Relaxed surfaces of Mn3Pd6Pb (P4/mmm)

Miller indices refer to the conventional cell with roughly a = 4.0 Å, c = 19.1 Å. A slab's termination, or an adsorbate's site, needn't be the most stable one. Unless it was free, the lattice is the bulk crystal's, which may come from another functional.

A (001) slab (6 Mn, 2 Pb and 12 Pd atoms, net moment 0.6 μB), relaxed in RPBE with the first 12 atoms held:
20
Lattice="4.0988 0 0 0 4.0988 0 0 0 31.7041" pbc="T T F"
Pd 2.049 0 10.815
Pd 0 2.049 10.815
Mn 0 0 12.644
Mn 2.049 2.049 12.666
Pd 2.049 0 14.42
Pd 0 2.049 14.42
Pb 0 0 16.6
Pd 2.049 2.049 16.592
Pd 2.049 0 18.76
Pd 0 2.049 18.76
Mn 0 0 20.543
Mn 2.049 2.049 20.543
Pd 2.049 0 7.249
Pd 0 2.049 7.249
Mn 0 0 8.943
Mn 2.049 2.049 8.935
Pd 2.049 0 22.325
Pd 0 2.049 22.325
Pd 2.049 2.049 24.368
Pb 0 0 24.534

A (001) slab with H added as an adsorbate (1 H, 12 Mn, 4 Pb and 24 Pd atoms, net moment 1.3 μB), relaxed in RPBE with the first 32 atoms held:
41
Lattice="4.0988 4.0988 0 -4.0988 4.0988 0 0 0 31.7041" pbc="T T F"
Pb 0 0 5.92
Pb 0 4.099 5.92
Pd -2.049 2.049 6.086
Pd 2.049 2.049 6.086
Pd 0 2.049 8.129
Pd -2.049 4.099 8.129
Pd 2.049 4.099 8.129
Pd 0 6.148 8.129
Mn 0 0 9.911
Mn -2.049 2.049 9.911
Mn 2.049 2.049 9.911
Mn 0 4.099 9.911
Pd 0 2.049 11.694
Pd -2.049 4.099 11.694
Pd 2.049 4.099 11.694
Pd 0 6.148 11.694
Pb 0 0 13.854
Pd -2.049 2.049 13.862
Pd 2.049 2.049 13.862
Pb 0 4.099 13.854
Pd 0 2.049 16.034
Pd -2.049 4.099 16.034
Pd 2.049 4.099 16.034
Pd 0 6.148 16.034
Mn 0 0 17.81
Mn -2.049 2.049 17.788
Mn 2.049 2.049 17.788
Mn 0 4.099 17.81
Pd 0 2.049 19.639
Pd -2.049 4.099 19.639
Pd 2.049 4.099 19.639
Pd 0 6.148 19.639
Mn -0.006 0.006 21.51
Mn -2.043 2.043 21.517
Mn -0.006 4.105 21.484
Mn -2.043 6.142 21.491
Pd -2.039 4.11 23.186
Pd -0.011 6.138 23.186
Pd 0.019 2.068 23.253
Pd 2.031 4.079 23.253
H -1.024 1.024 24.149

A (001) slab with H added as an adsorbate (1 H, 12 Mn, 4 Pb and 24 Pd atoms, net moment 1.3 μB), relaxed in RPBE with the first 32 atoms held:
41
Lattice="4.0988 4.0988 0 -4.0988 4.0988 0 0 0 31.7041" pbc="T T F"
Pb 0 0 5.92
Pb 0 4.099 5.92
Pd -2.049 2.049 6.086
Pd 2.049 2.049 6.086
Pd 0 2.049 8.129
Pd -2.049 4.099 8.129
Pd 2.049 4.099 8.129
Pd 0 6.148 8.129
Mn 0 0 9.911
Mn -2.049 2.049 9.911
Mn 2.049 2.049 9.911
Mn 0 4.099 9.911
Pd 0 2.049 11.694
Pd -2.049 4.099 11.694
Pd 2.049 4.099 11.694
Pd 0 6.148 11.694
Pb 0 0 13.854
Pd -2.049 2.049 13.862
Pd 2.049 2.049 13.862
Pb 0 4.099 13.854
Pd 0 2.049 16.034
Pd -2.049 4.099 16.034
Pd 2.049 4.099 16.034
Pd 0 6.148 16.034
Mn 0 0 17.81
Mn -2.049 2.049 17.788
Mn 2.049 2.049 17.788
Mn 0 4.099 17.81
Pd 0 2.049 19.639
Pd -2.049 4.099 19.639
Pd 2.049 4.099 19.639
Pd 0 6.148 19.639
Mn 0 0.003 21.504
Mn -2.048 2.049 21.516
Mn 2.049 2.049 21.491
Mn 0 4.096 21.504
Pd 0.006 2.049 23.234
Pd -2.047 4.109 23.223
Pd 2.052 4.088 23.223
Pd 0 6.148 23.211
H 1.945 2.049 23.513

A (001) slab with H added as an adsorbate (1 H, 12 Mn, 4 Pb and 24 Pd atoms, net moment 1.3 μB), relaxed in RPBE with the first 32 atoms held:
41
Lattice="4.0988 4.0988 0 -4.0988 4.0988 0 0 0 31.7041" pbc="T T F"
Pb 0 0 5.92
Pb 0 4.099 5.92
Pd -2.049 2.049 6.086
Pd 2.049 2.049 6.086
Pd 0 2.049 8.129
Pd -2.049 4.099 8.129
Pd 2.049 4.099 8.129
Pd 0 6.148 8.129
Mn 0 0 9.911
Mn -2.049 2.049 9.911
Mn 2.049 2.049 9.911
Mn 0 4.099 9.911
Pd 0 2.049 11.694
Pd -2.049 4.099 11.694
Pd 2.049 4.099 11.694
Pd 0 6.148 11.694
Pb 0 0 13.854
Pd -2.049 2.049 13.862
Pd 2.049 2.049 13.862
Pb 0 4.099 13.854
Pd 0 2.049 16.034
Pd -2.049 4.099 16.034
Pd 2.049 4.099 16.034
Pd 0 6.148 16.034
Mn 0 0 17.81
Mn -2.049 2.049 17.788
Mn 2.049 2.049 17.788
Mn 0 4.099 17.81
Pd 0 2.049 19.639
Pd -2.049 4.099 19.639
Pd 2.049 4.099 19.639
Pd 0 6.148 19.639
Mn 0 0 21.48
Mn -2.049 2.049 21.512
Mn 2.049 2.049 21.512
Mn 0 4.099 21.509
Pd 0 2.04 23.223
Pd -2.059 4.099 23.223
Pd 2.059 4.099 23.223
Pd 0 6.158 23.223
H 0 0 23.51

A (001) slab (12 Mn, 4 Pb and 24 Pd atoms, net moment 1.2 μB), relaxed in RPBE with the first 32 atoms held:
40
Lattice="4.0988 4.0988 0 -4.0988 4.0988 0 0 0 31.7041" pbc="T T F"
Pb 0 0 5.92
Pb 0 4.099 5.92
Pd -2.049 2.049 6.086
Pd 2.049 2.049 6.086
Pd 0 2.049 8.129
Pd -2.049 4.099 8.129
Pd 2.049 4.099 8.129
Pd 0 6.148 8.129
Mn 0 0 9.911
Mn -2.049 2.049 9.911
Mn 2.049 2.049 9.911
Mn 0 4.099 9.911
Pd 0 2.049 11.694
Pd -2.049 4.099 11.694
Pd 2.049 4.099 11.694
Pd 0 6.148 11.694
Pb 0 0 13.854
Pd -2.049 2.049 13.862
Pd 2.049 2.049 13.862
Pb 0 4.099 13.854
Pd 0 2.049 16.034
Pd -2.049 4.099 16.034
Pd 2.049 4.099 16.034
Pd 0 6.148 16.034
Mn 0 0 17.81
Mn -2.049 2.049 17.788
Mn 2.049 2.049 17.788
Mn 0 4.099 17.81
Pd 0 2.049 19.639
Pd -2.049 4.099 19.639
Pd 2.049 4.099 19.639
Pd 0 6.148 19.639
Mn 0.001 0.001 21.509
Mn -2.048 2.049 21.518
Mn 2.049 2.049 21.517
Mn 0.001 4.098 21.509
Pd 0.001 2.049 23.205
Pd -2.048 4.1 23.203
Pd 2.051 4.097 23.203
Pd 0.001 6.148 23.201
